Relaxed structures: Pb4GaTaO8

In Pb4GaTaO8 at 2 GPa, every Ta atom was replaced by V or Nb. Each began in the structure of Pb4GaTaO8, and the atoms and the lattice relaxed at 2 GPa within its symmetry.

Pb4GaTaO8 (Cmmm), at 2 GPa, relaxed in HSE06 (VASP):
{"group": "Cmmm", "cell": {"a": 5.543, "b": 12.874, "c": 5.539}, "sites": [["Ga", "2a", 0, 0, 0], ["O", "4i", 0, 0.1589, 0], ["O", "4j", 0, 0.3438, 0.5], ["O", "8o", 0.2474, 0, 0.2529], ["Pb", "4i", 0, 0.3444, 0], ["Pb", "4j", 0, 0.1463, 0.5], ["Ta", "2c", 0, 0.5, 0.5]]}

Pb4GaVO8 (Cmmm), at 2 GPa, relaxed in HSE06 (VASP):
{"group": "Cmmm", "cell": {"a": 5.41, "b": 12.756, "c": 5.438}, "sites": [["Ga", "2a", 0, 0, 0], ["O", "4i", 0, 0.1557, 0], ["O", "4j", 0, 0.3512, 0.5], ["O", "8o", 0.2436, 0.5, 0.2608], ["Pb", "4i", 0, 0.3498, 0], ["Pb", "4j", 0, 0.1446, 0.5], ["V", "2c", 0, 0.5, 0.5]]}

Pb4GaVO8 (Cmmm), at 2 GPa, relaxed in PBEsol (VASP):
{"group": "Cmmm", "cell": {"a": 5.395, "b": 12.691, "c": 5.415}, "sites": [["Ga", "2a", 0, 0, 0], ["O", "4i", 0, 0.1573, 0], ["O", "4j", 0, 0.3479, 0.5], ["O", "8o", 0.2436, 0.5, 0.259], ["Pb", "4i", 0, 0.35, 0], ["Pb", "4j", 0, 0.1469, 0.5], ["V", "2c", 0, 0.5, 0.5]]}

Pb4GaVO8 (Cmmm), at 2 GPa, relaxed in r2SCAN (VASP):
{"group": "Cmmm", "cell": {"a": 5.419, "b": 12.78, "c": 5.44}, "sites": [["Ga", "2a", 0, 0, 0], ["O", "4i", 0, 0.1559, 0], ["O", "4j", 0, 0.3495, 0.5], ["O", "8o", 0.244, 0.5, 0.2594], ["Pb", "4i", 0, 0.3498, 0], ["Pb", "4j", 0, 0.146, 0.5], ["V", "2c", 0, 0.5, 0.5]]}

Pb4GaNbO8 (Cmmm), at 2 GPa, relaxed in HSE06 (VASP):
{"group": "Cmmm", "cell": {"a": 5.532, "b": 12.865, "c": 5.532}, "sites": [["Ga", "2a", 0, 0, 0], ["Nb", "2c", 0, 0.5, 0.5], ["O", "4i", 0, 0.1588, 0], ["O", "4j", 0, 0.3439, 0.5], ["O", "8o", 0.2482, 0, 0.2532], ["Pb", "4i", 0, 0.3449, 0], ["Pb", "4j", 0, 0.1464, 0.5]]}

Pb4GaNbO8 (Cmmm), at 2 GPa, relaxed in PBEsol (VASP):
{"group": "Cmmm", "cell": {"a": 5.515, "b": 12.823, "c": 5.514}, "sites": [["Ga", "2a", 0, 0, 0], ["Nb", "2c", 0, 0.5, 0.5], ["O", "4i", 0, 0.1592, 0], ["O", "4j", 0, 0.3422, 0.5], ["O", "8o", 0.2483, 0, 0.2516], ["Pb", "4i", 0, 0.3455, 0], ["Pb", "4j", 0, 0.1478, 0.5]]}

Pb4GaNbO8 (Cmmm), at 2 GPa, relaxed in r2SCAN (VASP):
{"group": "Cmmm", "cell": {"a": 5.541, "b": 12.896, "c": 5.537}, "sites": [["Ga", "2a", 0, 0, 0], ["Nb", "2c", 0, 0.5, 0.5], ["O", "4i", 0, 0.1583, 0], ["O", "4j", 0, 0.343, 0.5], ["O", "8o", 0.248, 0, 0.252], ["Pb", "4i", 0, 0.345, 0], ["Pb", "4j", 0, 0.1473, 0.5]]}
